Relaxed surfaces of Fe3Ni2 (I4/mmm)

Miller indices refer to the conventional cell with roughly a = 2.5 Å, c = 17.9 Å. A slab's termination, or an adsorbate's site, needn't be the most stable one. Unless it was free, the lattice is the bulk crystal's, which may come from another functional.

A (105) slab (18 Fe and 12 Ni atoms, net moment 60.4 μB), relaxed in r2SCAN:
30
Lattice="2.5127 0 0 -1.2564 10.9571 0 0 0 24.5067" pbc="T T F"
Fe 0 3.08 7.09
Fe 1.256 5.355 7.105
Fe 1.256 9.713 7.059
Ni 1.256 0.908 7.18
Ni 0 7.517 7.168
Ni 0 5.867 9.144
Ni 0 10.193 9.106
Fe 0 1.417 9.184
Fe 1.256 3.711 9.205
Fe 1.256 8.043 9.177
Ni 0 4.437 11.223
Fe 1.256 6.601 11.24
Ni 0 8.77 11.188
Fe 1.256 10.937 11.188
Fe 1.256 2.275 11.309
Fe 1.256 9.555 13.198
Fe 1.256 0.894 13.318
Ni 0 3.06 13.319
Fe 1.256 5.23 13.267
Ni 0 7.393 13.283
Fe 1.256 3.787 15.33
Fe 1.256 8.12 15.301
Fe 0 10.413 15.322
Ni 0 1.637 15.401
Ni 0 5.964 15.362
Ni 0 4.314 17.339
Ni 1.256 10.922 17.326
Fe 1.256 2.117 17.448
Fe 1.256 6.476 17.402
Fe 0 8.75 17.416

A (103) slab (15 Fe and 10 Ni atoms, net moment 50.4 μB), relaxed in r2SCAN:
25
Lattice="2.5127 0 0 -1.2564 9.7367 0 0 0 25.3099" pbc="T T F"
Fe 0 3.317 7.229
Ni 1.256 1.198 7.62
Fe 1.256 8.853 8.007
Ni 0 6.745 8.489
Fe 1.256 4.659 8.914
Fe 0 2.326 9.413
Ni 1.256 0.162 9.864
Fe 1.256 7.781 10.352
Ni 0 5.656 10.786
Fe 1.256 3.581 11.287
Fe 0 1.315 11.698
Ni 0 8.941 12.19
Fe 1.256 6.819 12.655
Ni 0 4.696 13.12
Fe 1.256 2.586 13.612
Fe 0 0.32 14.023
Ni 0 7.981 14.523
Fe 1.256 5.857 14.958
Ni 0 3.739 15.446
Fe 1.256 1.575 15.897
Fe 1.256 8.979 16.396
Ni 0 6.893 16.821
Fe 1.256 4.784 17.303
Ni 0 2.703 17.69
Fe 1.256 0.584 18.08

A (107) slab (18 Fe and 12 Ni atoms, net moment 60.6 μB), relaxed in r2SCAN with the first 12 atoms held:
30
Lattice="2.5127 0 0 -1.2564 12.5674 0 0 0 24.5777" pbc="T T F"
Fe 0 12.065 10.328
Ni 0 1.632 10.66
Fe 1.256 3.776 11.001
Ni 0 5.92 11.343
Fe 1.256 8.054 11.675
Fe 0 10.307 12.123
Ni 1.256 12.441 12.455
Fe 1.256 2.017 12.796
Ni 0 4.161 13.138
Fe 1.256 6.296 13.47
Fe 0 8.548 13.918
Ni 1.256 10.683 14.25
Ni 0 5.473 7.206
Fe 1.256 7.57 7.436
Ni 0 9.652 7.864
Fe 1.256 11.779 8.071
Fe 1.256 1.344 8.545
Ni 0 3.437 8.862
Fe 1.256 5.586 9.217
Ni 0 7.709 9.545
Fe 1.256 9.839 9.906
Fe 1.256 0.27 14.558
Ni 0 2.417 14.986
Fe 1.256 4.532 15.217
Fe 0 6.739 15.768
Ni 1.256 8.854 15.987
Fe 0 10.914 16.366
Ni 0 0.461 16.639
Fe 1.256 2.515 17.08
Fe 0 4.677 17.314

A (101) slab (15 Fe and 10 Ni atoms, net moment 50.5 μB), relaxed in r2SCAN:
25
Lattice="2.5127 0 0 -1.2564 9.0651 0 0 0 26.0916" pbc="T T F"
Ni 1.256 1.543 7.153
Fe 1.256 5.139 7.731
Fe 1.256 8.714 8.084
Fe 0 3.098 8.533
Ni 0 6.805 9.016
Ni 1.256 1.217 9.569
Fe 1.256 4.868 10.084
Fe 1.256 8.354 10.572
Fe 0 2.795 11.056
Ni 0 6.441 11.551
Ni 1.256 0.879 12.047
Fe 1.256 4.528 12.555
Fe 1.256 8.02 13.046
Fe 0 2.447 13.536
Ni 0 6.096 14.045
Ni 1.256 0.534 14.54
Fe 1.256 4.181 15.036
Fe 1.256 7.687 15.519
Fe 0 2.108 16.008
Ni 0 5.758 16.522
Ni 1.256 0.171 17.075
Fe 1.256 3.878 17.559
Fe 1.256 7.327 18.008
Fe 0 1.837 18.361
Ni 0 5.432 18.939
